Relaxed structures from a DFT study of interstitial H near the interface of Si3N4 on the polar faces of Al0.25Ga0.75N

They can include metastable forms and reference structures, such as a clean host or a free molecule. Learned potentials proposed many of the starting structures, and made any amorphous part.

A periodic cell (Al20Ga55H22N146Si50, charge -1), relaxed in r2SCAN:
293
Lattice="11.4786 0 0 -0.4415 11.4701 0 -0.3003 -0.2072 23.7841" pbc="T T T"
N 10.207 1.209 0.491
N 0.046 6.629 0.541
N 9.18 4.407 0.683
N 7.005 1.981 0.785
N 3.847 2.717 0.832
N 0.76 3.523 0.843
N 6.099 5.027 0.762
N 2.132 8.898 0.826
N 10.569 9.682 0.807
N 4.328 11.073 0.752
N 1.646 0.418 0.948
N 3.108 5.804 0.949
N 8.309 7.372 0.907
N 5.251 8.04 0.893
N 7.482 10.42 0.975
Ga 8.757 2.498 1.237
Ga 10.145 7.857 1.315
Al 9.256 10.971 1.297
Ga 6.552 0.269 1.396
Ga 3.38 0.888 1.411
Al 0.413 1.681 1.353
Ga 5.7 3.189 1.386
Ga 2.587 4.093 1.448
Ga 10.957 4.873 1.393
Ga 7.842 5.574 1.435
Al 4.773 6.268 1.436
Ga 1.795 7.049 1.36
Al 0.846 10.187 1.397
Ga 6.994 8.638 1.518
Ga 3.911 9.332 1.471
N 9.232 10.936 3.222
N 0.363 1.754 3.269
N 8.795 2.514 3.251
N 5.667 3.32 3.35
N 10.968 4.844 3.308
N 10.105 7.842 3.281
N 0.864 10.072 3.311
N 6.534 0.202 3.353
N 3.499 0.95 3.367
N 2.58 4.054 3.399
N 7.829 5.547 3.361
N 4.83 6.328 3.362
N 1.738 7.111 3.362
N 6.951 8.613 3.433
N 3.9 9.318 3.403
Ga 1.692 0.442 3.901
Ga 10.101 1.239 3.933
Ga 7.001 2.009 3.916
Ga 9.204 4.285 3.943
Al 3.046 5.828 3.91
Ga 10.549 9.648 3.917
Ga 3.908 2.749 3.974
Ga 0.808 3.517 3.958
Al 6.091 5.055 3.963
Ga -0.031 6.609 3.981
Ga 8.334 7.343 3.963
Al 5.22 8.078 3.998
Al 2.141 8.854 3.981
Ga 7.46 10.432 3.954
Ga 4.351 11.14 4.016
N 6.105 5.04 5.85
N 2.997 5.842 5.839
N 1.693 0.457 5.88
N 10.096 1.223 5.887
N 6.986 1.953 5.892
N 3.894 2.747 5.919
N 0.773 3.542 5.914
N 9.251 4.298 5.895
N -0.033 6.556 5.934
N 8.334 7.358 5.902
N 5.19 8.128 5.88
N 2.163 8.85 5.885
N 10.534 9.649 5.871
N 7.421 10.453 5.91
N 4.369 11.126 5.972
Al 6.546 0.21 6.522
Ga 0.384 1.734 6.55
Ga 8.759 2.495 6.505
Ga 5.668 3.255 6.523
Ga 2.568 4.048 6.514
Al 10.98 4.799 6.516
Ga 7.872 5.555 6.489
Ga 4.772 6.317 6.507
Al 1.719 7.093 6.482
Ga 10.111 7.871 6.524
Ga 6.975 8.641 6.495
Al 3.891 9.363 6.512
Ga 0.83 10.142 6.539
Ga 9.209 10.912 6.536
Ga 3.452 0.96 6.552
N 6.531 0.212 8.426
N 8.752 2.498 8.447
N 10.985 4.786 8.411
N 7.821 5.548 8.425
N 1.72 7.093 8.372
N 6.938 8.622 8.439
N 3.914 9.325 8.402
N 3.415 0.997 8.514
N 0.409 1.695 8.521
N 5.624 3.28 8.481
N 2.604 4.002 8.475
N 4.821 6.311 8.467
N 10.1 7.907 8.466
N 0.839 10.186 8.512
N 9.205 10.909 8.488
Ga 9.193 4.306 9.028
Al 6.101 5.028 9.044
Ga -0.045 6.598 9.023
Ga 8.308 7.355 9.009
Al 5.214 8.087 9.023
Ga 10.079 1.23 9.11
Ga 6.974 1.995 9.088
Al 3.892 2.752 9.097
Ga 0.834 3.512 9.129
Ga 3.013 5.811 9.083
Ga 2.146 8.854 9.11
Ga 7.421 10.404 9.082
Ga 4.302 11.13 9.059
Al 1.71 0.447 9.162
Ga 10.552 9.69 9.19
N 6.119 4.996 10.935
N -0.027 6.635 10.943
N 8.332 7.375 10.915
N 5.196 8.084 10.906
N 3.891 2.76 10.994
N 9.184 4.306 10.95
N 2.95 5.836 11.027
N 7.416 10.407 11.043
N 4.249 11.045 10.995
N 1.67 0.445 11.079
N 10.054 1.288 11.053
N 7.029 1.981 11.055
N 0.805 3.488 11.125
N 2.166 8.803 11.077
N 10.545 9.749 11.207
Ga 10.956 4.862 11.532
Ga 4.77 6.267 11.547
Ga 6.449 0.169 11.586
Al 8.774 2.573 11.585
Ga 5.656 3.225 11.633
Ga 7.849 5.615 11.585
Ga 10.087 7.893 11.601
Ga 6.97 8.589 11.56
Al 3.916 9.265 11.608
Ga 3.455 0.962 11.706
Al 0.34 1.697 11.651
Al 1.657 7.067 11.677
Ga 2.59 4.052 11.78
Ga 9.114 11.018 11.771
Ga 0.93 10.113 11.88
H 0.225 1.492 13.226
H 3.641 1.109 13.277
N 6.068 0.032 13.408
N 8.929 2.932 13.393
N 4.984 6.102 13.437
N 6.961 8.262 13.437
N 10.778 5.196 13.454
N 8.062 5.761 13.496
N 1.374 7.151 13.543
N 9.977 7.81 13.487
N 4.037 8.692 13.547
N 5.55 3.142 13.725
N 2.923 4.277 13.65
N 8.996 -0.022 13.813
N 1.544 9.83 13.823
H 6.521 3.396 13.946
H -0.034 4.527 13.88
Si 9.134 4.556 13.941
Si 8.381 7.41 14.009
Si 5.465 7.609 14.036
H 4.248 9.619 13.957
Si -0.231 6.84 14.124
Si 4.525 4.657 14.208
H 0.424 2.635 14.306
Si 2.362 8.342 14.321
H 9.288 10.951 14.377
Si 5.586 1.346 14.461
Si 6.916 11.172 14.488
Si 8.819 1.706 14.579
N 0.525 3.388 14.999
N 7.239 1.377 15.148
Si 2.145 3.901 15.119
Si 0.866 10.596 15.129
N 1.487 0.8 15.396
N 9.188 4.318 15.607
N 10.642 10.632 15.552
N 3.334 2.742 15.703
N 5.659 7.618 15.737
N 8.453 7.865 15.705
N 6.464 10.13 15.724
N 4.617 0.472 15.756
N 10.074 1.83 15.78
N 4.673 4.84 15.935
N -0.405 6.798 15.875
Si 10.598 3.449 16.037
N 2.785 8.034 16
Si 2.992 1.181 16.143
Si -0.138 0.789 16.17
H 9.028 5.11 16.216
N 1.923 5.254 16.241
Si 6.999 8.572 16.276
Si 4.356 7.927 16.745
Si 4.508 3.35 16.833
Si 9.783 7.599 16.771
N 1.254 10.006 16.76
Si 5.231 10.864 16.777
H 6.396 2.076 16.922
Si 0.478 5.749 17.01
Si 3.416 5.401 17.055
Si -0.402 10.184 17.178
H 8.386 10.602 17.247
N 4.206 9.57 17.38
N 11.06 4.196 17.477
Si 2.485 9.153 17.458
N 5.671 2.389 17.573
H 6.812 5.98 17.686
N 2.58 1.355 17.797
N -0.164 0.3 17.893
N 9.393 6.425 17.945
N 10.308 8.896 17.852
N 6.769 0.116 17.99
N 4.035 6.704 17.951
N 7.037 8.681 17.968
N 3.465 4.008 18.05
H 2.028 0.615 18.205
N 0.608 6.73 18.449
Si 7.54 10.368 18.472
H 8.759 2.104 18.561
Si 7.919 5.987 18.652
Si 2.651 2.737 18.799
Si 10.065 3.865 18.933
Si 5.908 1.256 18.98
N 9.655 2.18 19.037
N 8.363 4.42 19.207
Si 10.562 6.506 19.227
N 2.094 8.842 19.199
Si 10.373 0.645 19.345
Si 6.517 8.165 19.542
Si 10.14 9.299 19.575
N 9.031 10.64 19.562
Si 4.287 6.304 19.678
N 4.961 -0.041 19.806
N 1.275 3.025 19.83
Si 1.606 7.261 19.802
N 10.929 4.975 19.943
N 3.772 2.33 20.008
N 5.428 4.913 20.018
N 2.574 5.859 20.137
N 7.498 6.875 20.093
N 4.911 7.942 20.119
N 6.678 9.81 20.065
N 6.381 2.475 20.208
N 9.923 7.751 20.197
Si 7.112 4.03 20.288
N 2.147 0.318 20.375
Si 1.126 4.655 20.473
N 0.017 9.857 20.547
Si 1.749 10.058 20.462
Si 4.89 3.381 20.599
Si 4.838 9.774 20.607
Si 3.772 0.76 20.655
Si 1.142 1.597 20.926
N 11.019 0.937 21.048
H -0.345 10.672 21.055
Si 8.686 7.378 21.315
N 0.724 7.359 21.436
H 0.203 8.238 21.401
N 3.174 9.878 21.528
Si 7.311 10.127 21.66
N 8.389 0.31 22.028
N 7.356 4.306 22.033
N 0.781 4.83 22.191
N 9.544 6.028 22.228
N 8.204 8.758 22.159
N 5.583 10.181 22.212
N 4.086 0.948 22.334
N 4.522 3.655 22.268
H 7.594 0.808 22.445
Si 9.824 1.265 22.375
N 1.687 2.307 22.407
N 10.121 3.043 22.392
H 5.497 6.147 22.394
Si -0.164 6.241 22.495
Si 8.965 4.405 22.685
Si 5.779 4.752 22.785
Si 4.094 10.825 22.774
Si 3.44 2.42 22.891
Si 0.381 3.353 22.9
H 1.906 8.671 23.588
H 10.208 9.45 23.566
H 7.952 7.328 23.679
H 4.982 7.89 23.655
H 7.024 10.096 23.765

A periodic cell (Al20Ga55H22N146Si50, net moment 1 μB), relaxed in r2SCAN:
293
Lattice="11.4786 0 0 -0.4415 11.4701 0 -0.3003 -0.2072 23.7841" pbc="T T T"
H 7.256 10.332 0.013
N 10.194 1.188 0.471
N 0.041 6.621 0.533
N 9.172 4.396 0.673
N 6.987 1.974 0.768
N 3.83 2.707 0.827
N 0.747 3.511 0.833
N 6.089 5.02 0.754
N 2.122 8.893 0.827
N 10.56 9.675 0.808
N 4.303 11.071 0.776
N 1.633 0.411 0.931
N 3.1 5.8 0.924
N 8.302 7.365 0.908
N 5.241 8.036 0.893
N 7.465 10.42 0.997
Ga 8.734 2.492 1.24
Ga 10.138 7.852 1.323
Al 9.246 10.96 1.307
Ga 6.533 0.276 1.422
Ga 3.355 0.888 1.431
Al 0.403 1.67 1.351
Ga 5.687 3.183 1.389
Ga 2.578 4.094 1.445
Ga 10.949 4.864 1.393
Ga 7.833 5.567 1.434
Al 4.761 6.264 1.434
Ga 1.791 7.043 1.364
Al 0.837 10.183 1.401
Ga 6.983 8.628 1.529
Ga 3.898 9.322 1.487
N 8.787 2.517 3.242
N 9.224 10.938 3.221
N 0.354 1.755 3.262
N 5.659 3.324 3.343
N 10.962 4.847 3.3
N 10.101 7.843 3.279
N 0.858 10.077 3.31
N 6.524 0.21 3.363
N 3.487 0.957 3.372
N 2.573 4.059 3.39
N 7.823 5.549 3.355
N 4.821 6.331 3.355
N 1.733 7.113 3.356
N 6.945 8.615 3.435
N 3.893 9.321 3.408
Ga 1.681 0.446 3.912
Ga 10.093 1.244 3.933
Ga 6.993 2.018 3.924
Ga 9.199 4.289 3.942
Al 3.039 5.832 3.914
Ga 10.544 9.651 3.92
Ga 3.9 2.758 3.976
Ga 0.802 3.521 3.955
Al 6.084 5.061 3.962
Ga -0.035 6.611 3.981
Ga 8.33 7.346 3.963
Al 5.213 8.081 4
Al 2.134 8.857 3.984
Ga 7.451 10.436 3.959
Ga 4.34 11.146 4.023
N 6.104 5.055 5.845
N 2.994 5.854 5.835
N 1.69 0.469 5.879
N 10.091 1.238 5.883
N 6.984 1.97 5.888
N 3.893 2.762 5.914
N 0.771 3.555 5.906
N 9.251 4.31 5.888
N -0.033 6.567 5.93
N 8.334 7.372 5.896
N 5.189 8.142 5.876
N 2.162 8.86 5.883
N 10.532 9.66 5.869
N 7.418 10.466 5.908
N 4.365 11.139 5.969
Al 6.542 0.227 6.518
Ga 3.451 0.976 6.55
Ga 0.381 1.75 6.543
Ga 8.754 2.512 6.505
Ga 5.667 3.272 6.526
Ga 2.567 4.061 6.512
Al 10.979 4.811 6.515
Ga 7.873 5.57 6.484
Ga 4.769 6.334 6.504
Al 1.718 7.105 6.483
Ga 10.11 7.882 6.521
Ga 6.974 8.652 6.492
Al 3.891 9.377 6.512
Ga 0.83 10.153 6.535
Ga 9.207 10.926 6.531
N 6.53 0.239 8.415
N 8.748 2.523 8.444
N 10.988 4.806 8.412
N 7.831 5.577 8.415
N 1.722 7.112 8.372
N 6.944 8.641 8.434
N 3.919 9.35 8.399
N 3.418 1.021 8.505
N 0.413 1.719 8.507
N 5.63 3.308 8.478
N 2.607 4.023 8.468
N 4.82 6.344 8.454
N 10.105 7.924 8.462
N 0.845 10.203 8.505
N 9.207 10.932 8.481
Ga 9.193 4.33 9.025
Al 6.105 5.067 9.027
Ga -0.04 6.618 9.022
Ga 8.313 7.379 9.011
Al 5.219 8.116 9.02
Al 1.713 0.47 9.141
Ga 10.083 1.261 9.087
Ga 6.97 2.016 9.098
Al 3.898 2.776 9.095
Ga 0.842 3.532 9.124
Ga 3.021 5.829 9.079
Ga 2.157 8.873 9.102
Ga 7.413 10.43 9.063
Ga 4.306 11.159 9.055
Ga 10.557 9.707 9.167
N 6.129 5.076 10.897
N -0.017 6.66 10.948
N 8.35 7.412 10.924
N 5.211 8.135 10.906
N 10.061 1.327 11.029
N 3.903 2.789 10.981
N 9.186 4.336 10.951
N 2.964 5.858 11.02
N 7.412 10.44 11.017
N 4.255 11.086 10.986
N 1.667 0.467 11.053
N 7.026 2.004 11.066
N 0.814 3.508 11.125
N 2.184 8.826 11.077
N 10.553 9.772 11.191
Ga 10.966 4.879 11.517
Ga 4.781 6.321 11.542
Ga 6.444 0.194 11.615
Al 0.346 1.717 11.632
Al 8.769 2.598 11.573
Ga 5.669 3.307 11.634
Ga 7.848 5.649 11.573
Ga 10.104 7.921 11.598
Ga 6.985 8.631 11.556
Al 3.935 9.315 11.605
Ga 3.456 1 11.697
Al 1.679 7.082 11.666
Ga 9.113 11.052 11.675
Ga 2.613 4.068 11.776
Ga 0.942 10.142 11.823
H 0.228 1.469 13.211
H 3.628 1.073 13.273
N 8.949 2.956 13.384
N 4.918 6.249 13.443
N 5.632 11.32 13.435
N 5.641 3.49 13.547
N 10.8 5.212 13.453
N 8.093 5.803 13.497
N 1.413 7.148 13.544
N 10.021 7.857 13.51
N 7.008 8.33 13.455
N 2.947 4.297 13.648
N 4.065 8.772 13.567
N 8.989 0.029 13.738
H 6.597 3.677 13.84
N 1.572 9.805 13.821
H -0.01 4.539 13.862
Si 9.15 4.578 13.928
H 4.24 9.724 13.933
Si 8.412 7.44 13.999
Si 5.492 7.701 14.036
Si 4.572 4.735 14.146
Si -0.192 6.843 14.113
H 9.356 11.063 14.162
H 0.43 2.614 14.269
Si 2.422 8.326 14.307
Si 5.481 1.193 14.469
Si 6.944 11.136 14.488
Si 8.771 1.729 14.551
N 0.547 3.345 14.986
N 7.221 1.327 15.12
Si 2.182 3.86 15.094
Si 0.975 10.552 15.139
H 9.968 9.924 15.283
N 1.46 0.738 15.447
N 9.204 4.302 15.593
N 10.71 10.543 15.598
N 3.325 2.663 15.701
N 8.512 7.906 15.716
N 10.061 1.791 15.765
N 5.724 7.631 15.753
N 6.606 10.153 15.828
N 4.579 0.277 15.867
N 4.679 4.805 15.907
N -0.368 6.78 15.873
Si 10.613 3.424 16.004
N 2.839 8.026 16.005
Si -0.139 0.797 16.185
Si 3.01 1.112 16.193
H 9.049 5.079 16.222
N 1.943 5.211 16.242
Si 7.053 8.572 16.317
Si 4.536 3.294 16.772
Si 9.827 7.556 16.765
Si 4.403 7.857 16.753
N 1.355 10.004 16.792
Si 5.252 10.781 16.829
H 6.395 1.983 16.878
Si 3.443 5.341 17.038
Si 0.504 5.712 17.003
Si -0.246 10.168 17.302
N 5.684 2.308 17.541
N 11.063 4.17 17.456
Si 2.567 9.098 17.484
N 4.297 9.461 17.476
H 6.812 6.023 17.69
N 2.57 1.321 17.824
N 10.334 8.895 17.82
N -0.145 0.29 17.887
N 9.398 6.412 17.945
N 3.51 3.954 18.028
N 4.053 6.644 17.95
N 7.114 8.726 18.031
N 6.856 0.079 18.051
H 2.105 0.566 18.299
N 0.606 6.708 18.445
H 8.741 2.097 18.488
Si 7.925 5.964 18.65
Si 2.672 2.716 18.791
Si 7.37 10.324 18.753
Si 10.056 3.851 18.898
Si 5.911 1.249 18.991
N 9.632 2.168 18.974
N 8.352 4.396 19.184
Si 10.569 6.473 19.23
N 2.102 8.809 19.207
Si 10.343 0.657 19.314
N 8.976 10.637 19.38
Si 10.097 9.26 19.53
Si 6.498 8.087 19.586
Si 4.273 6.237 19.672
N 4.967 -0.09 19.807
N 1.289 2.999 19.819
Si 1.604 7.226 19.802
N 10.922 4.938 19.928
N 3.793 2.283 19.994
N 5.426 4.873 20.012
N 2.562 5.818 20.13
N 7.498 6.823 20.11
N 4.89 7.881 20.134
N 6.391 2.449 20.211
N 9.899 7.73 20.18
N 6.632 9.717 20.185
Si 7.107 4.014 20.285
N 2.137 0.283 20.379
Si 1.119 4.619 20.47
N -0.03 9.864 20.456
Si 1.723 10.028 20.456
Si 4.892 3.344 20.606
Si 3.771 0.721 20.653
Si 4.779 9.708 20.661
Si 1.127 1.574 20.911
N 10.985 0.91 21.005
H -0.384 10.684 20.967
Si 8.691 7.336 21.33
N 0.706 7.338 21.416
H 0.166 8.202 21.375
N 3.138 9.845 21.543
Si 7.258 10.065 21.78
N 8.366 0.257 22.015
N 7.348 4.291 22.024
N 0.768 4.805 22.181
N 9.546 6 22.216
N 8.212 8.719 22.173
H 7.559 0.802 22.345
N 4.071 0.921 22.33
N 4.511 3.627 22.262
N 5.528 10.124 22.266
Si 9.8 1.235 22.387
N 1.665 2.276 22.393
N 10.104 3.012 22.374
H 5.479 6.122 22.375
Si -0.164 6.218 22.505
Si 8.954 4.378 22.684
Si 5.766 4.733 22.786
Si 4.05 10.81 22.815
Si 3.423 2.397 22.893
Si 0.366 3.328 22.896
H 1.901 8.666 23.59
H 10.205 9.444 23.568
H 7.945 7.321 23.682
H 4.969 7.891 23.657

A periodic cell (Al20Ga55H22N146Si50, charge +1), relaxed in r2SCAN:
293
Lattice="11.4786 0 0 -0.4415 11.4701 0 -0.3003 -0.2072 23.7841" pbc="T T T"
H 7.269 10.321 0.019
N 10.196 1.199 0.472
N 0.041 6.631 0.536
N 9.172 4.407 0.68
N 6.989 1.981 0.777
N 3.831 2.715 0.833
N 0.749 3.522 0.836
N 6.089 5.027 0.766
N 2.125 8.899 0.836
N 10.562 9.681 0.817
N 4.303 11.081 0.777
N 1.635 0.417 0.938
N 3.101 5.806 0.937
N 8.303 7.371 0.917
N 5.243 8.043 0.907
N 7.467 10.423 1.004
Ga 8.738 2.498 1.244
Ga 10.139 7.859 1.33
Al 9.249 10.968 1.312
Ga 6.536 0.28 1.424
Ga 3.357 0.895 1.438
Al 0.405 1.678 1.353
Ga 5.688 3.188 1.398
Ga 10.95 4.872 1.399
Ga 7.834 5.573 1.445
Al 4.762 6.271 1.447
Ga 1.792 7.05 1.371
Al 0.839 10.189 1.409
Ga 2.579 4.099 1.454
Ga 6.986 8.632 1.541
Ga 3.901 9.33 1.494
N 9.228 10.939 3.229
N 0.358 1.756 3.268
N 8.79 2.516 3.25
N 10.965 4.847 3.31
N 10.103 7.843 3.289
N 0.861 10.078 3.32
N 6.528 0.208 3.37
N 3.491 0.956 3.382
N 5.662 3.322 3.355
N 2.576 4.058 3.401
N 7.825 5.548 3.367
N 4.824 6.33 3.369
N 1.736 7.113 3.368
N 6.949 8.614 3.449
N 3.897 9.322 3.418
Ga 1.684 0.446 3.916
Ga 10.098 1.243 3.937
Ga 6.998 2.015 3.929
Ga 9.202 4.288 3.948
Al 3.042 5.83 3.921
Ga 10.548 9.65 3.925
Ga 3.903 2.755 3.984
Ga 0.805 3.519 3.962
Al 6.087 5.058 3.971
Ga -0.032 6.61 3.987
Ga 8.333 7.344 3.973
Al 5.216 8.079 4.01
Al 2.137 8.858 3.992
Ga 7.456 10.435 3.965
Ga 4.344 11.145 4.03
N 3 5.846 5.848
N 1.695 0.462 5.89
N 10.099 1.23 5.892
N 6.989 1.96 5.9
N 3.897 2.753 5.928
N 0.776 3.545 5.918
N 9.254 4.302 5.9
N 6.108 5.045 5.858
N -0.029 6.56 5.941
N 8.338 7.361 5.912
N 5.193 8.131 5.892
N 2.166 8.854 5.896
N 10.539 9.653 5.88
N 7.424 10.457 5.919
N 4.37 11.131 5.983
Al 6.549 0.215 6.524
Ga 8.763 2.501 6.506
Ga 5.671 3.261 6.527
Ga 2.571 4.053 6.516
Al 10.985 4.803 6.517
Ga 7.875 5.559 6.492
Ga 4.775 6.322 6.511
Al 1.723 7.098 6.486
Ga 10.116 7.875 6.526
Ga 6.979 8.644 6.498
Al 3.895 9.368 6.518
Ga 0.835 10.148 6.543
Ga 9.214 10.918 6.534
Ga 3.455 0.966 6.556
Ga 0.388 1.739 6.552
N 6.539 0.219 8.431
N 10.995 4.792 8.417
N 7.83 5.556 8.433
N 1.73 7.099 8.379
N 6.949 8.626 8.448
N 3.925 9.332 8.412
N 3.425 1.005 8.524
N 0.423 1.702 8.529
N 8.761 2.505 8.453
N 5.634 3.286 8.49
N 2.614 4.01 8.482
N 4.829 6.318 8.474
N 10.11 7.913 8.474
N 0.852 10.196 8.523
N 9.216 10.918 8.489
Ga 9.203 4.313 9.019
Al 6.107 5.035 9.039
Ga -0.033 6.604 9.016
Ga 8.319 7.361 9.006
Al 5.224 8.092 9.02
Ga 10.093 1.24 9.099
Ga 6.983 2.001 9.083
Al 3.901 2.76 9.094
Ga 0.846 3.518 9.124
Ga 3.024 5.817 9.082
Ga 2.158 8.86 9.106
Ga 7.431 10.412 9.067
Ga 4.311 11.138 9.053
Al 1.724 0.458 9.166
Ga 10.565 9.698 9.174
N 6.128 5.006 10.938
N -0.01 6.644 10.946
N 8.349 7.381 10.929
N 5.214 8.091 10.913
N 10.075 1.3 11.048
N 3.905 2.769 11
N 9.198 4.315 10.951
N 2.969 5.844 11.034
N 7.435 10.416 11.035
N 4.265 11.053 11
N 1.7 0.462 11.107
N 7.042 1.983 11.061
N 0.82 3.498 11.13
N 2.185 8.809 11.082
N 10.566 9.762 11.205
Ga 10.973 4.867 11.514
Ga 4.784 6.276 11.549
Ga 6.982 8.607 11.534
Ga 6.469 0.171 11.575
Al 8.789 2.578 11.57
Ga 5.674 3.235 11.623
Ga 7.86 5.61 11.552
Ga 10.116 7.909 11.571
Al 3.934 9.273 11.6
Ga 3.493 0.977 11.694
Al 0.355 1.712 11.653
Al 1.677 7.073 11.669
Ga 9.134 11.032 11.729
Ga 2.604 4.062 11.774
Ga 0.952 10.122 11.86
H 0.222 1.511 13.23
H 3.835 1.167 13.301
N 6.074 -0.012 13.404
N 8.944 2.95 13.379
N 6.988 8.286 13.439
N 10.793 5.205 13.45
N 8.066 5.757 13.503
N 5.011 6.114 13.453
N 1.398 7.152 13.547
N 9.995 7.819 13.483
N 4.071 8.696 13.562
N 5.563 3.154 13.707
N 2.944 4.282 13.651
N 9 0.014 13.796
N 1.578 9.827 13.818
H 6.533 3.386 13.945
H -0.018 4.533 13.868
Si 9.157 4.558 13.931
Si 8.391 7.39 13.891
H 4.271 9.635 13.947
Si 5.495 7.618 14.037
Si -0.203 6.835 14.107
Si 4.549 4.656 14.201
H 0.434 2.64 14.287
Si 2.394 8.342 14.313
H 9.312 11.011 14.334
Si 5.526 1.335 14.396
Si 6.93 11.221 14.471
Si 8.808 1.737 14.563
N 0.541 3.381 14.997
N 7.216 1.405 15.113
Si 2.165 3.892 15.11
Si 0.89 10.589 15.111
H 9.033 8.975 15.327
N 1.491 0.793 15.377
N 9.2 4.315 15.598
N 10.656 10.605 15.557
N 3.355 2.726 15.695
N 8.573 8.108 15.671
N 4.625 0.447 15.76
N 10.071 1.824 15.769
N 5.736 7.639 15.76
N 6.573 10.209 15.78
N 4.701 4.828 15.935
N -0.38 6.791 15.867
Si 10.611 3.442 16.024
N 2.826 8.036 16
Si -0.13 0.79 16.137
Si 2.995 1.169 16.141
H 9.047 5.096 16.222
N 1.945 5.246 16.241
Si 6.989 8.656 16.321
Si 4.386 7.911 16.747
Si 4.527 3.333 16.827
Si 9.892 7.59 16.814
N 1.307 10.021 16.752
Si 5.246 10.885 16.782
H 6.41 2.056 16.912
Si 3.44 5.386 17.048
Si 0.502 5.726 17.012
Si -0.328 10.208 17.191
N 4.262 9.561 17.383
N 11.061 4.202 17.464
Si 2.525 9.152 17.458
N 5.684 2.354 17.57
H 6.797 6.043 17.684
N 2.58 1.351 17.787
N 10.335 8.924 17.826
N -0.145 0.319 17.87
N 9.369 6.442 17.926
N 4.06 6.692 17.947
N 6.848 0.123 18.032
N 3.486 3.997 18.044
N 7.093 8.77 18.014
H 2.043 0.61 18.212
N 0.587 6.737 18.437
H 8.731 2.126 18.507
Si 7.904 5.986 18.653
Si 2.664 2.73 18.791
Si 7.367 10.371 18.751
Si 10.051 3.873 18.909
Si 5.903 1.281 19.01
N 9.63 2.197 18.976
N 8.347 4.427 19.189
Si 10.554 6.496 19.234
N 2.097 8.843 19.188
Si 10.358 0.684 19.291
N 8.977 10.668 19.366
Si 10.107 9.297 19.532
Si 6.492 8.126 19.586
Si 4.27 6.271 19.676
N 4.97 -0.067 19.805
N 1.29 3.023 19.82
Si 1.594 7.262 19.796
N 10.917 4.965 19.93
N 3.81 2.298 19.971
N 5.42 4.901 20.012
N 2.555 5.854 20.115
N 7.489 6.859 20.101
N 4.884 7.923 20.122
N 6.395 2.476 20.227
N 9.887 7.76 20.168
N 6.634 9.754 20.177
Si 7.107 4.04 20.298
N 2.135 0.315 20.36
Si 1.716 10.06 20.444
Si 1.119 4.646 20.471
N -0.032 9.884 20.479
Si 4.888 3.37 20.611
Si 3.768 0.74 20.651
Si 4.772 9.739 20.663
Si 1.123 1.594 20.911
N 10.983 0.934 20.999
H -0.385 10.705 20.99
Si 8.688 7.365 21.331
N 0.697 7.36 21.408
H 0.165 8.23 21.379
N 3.133 9.876 21.532
Si 7.254 10.095 21.78
N 8.361 0.282 22.014
N 7.345 4.32 22.032
N 0.768 4.826 22.18
N 9.542 6.025 22.215
N 8.204 8.746 22.17
N 4.068 0.942 22.327
N 4.503 3.648 22.265
N 5.524 10.147 22.262
H 7.559 0.826 22.357
Si 9.8 1.256 22.384
N 1.665 2.295 22.393
N 10.104 3.034 22.376
H 5.47 6.139 22.389
Si -0.166 6.239 22.507
Si 8.953 4.4 22.692
Si 5.76 4.75 22.799
Si 4.045 10.83 22.817
Si 3.42 2.412 22.899
Si 0.366 3.347 22.899
H 1.902 8.673 23.599
H 10.213 9.453 23.576
H 7.943 7.319 23.691
H 4.972 7.894 23.67
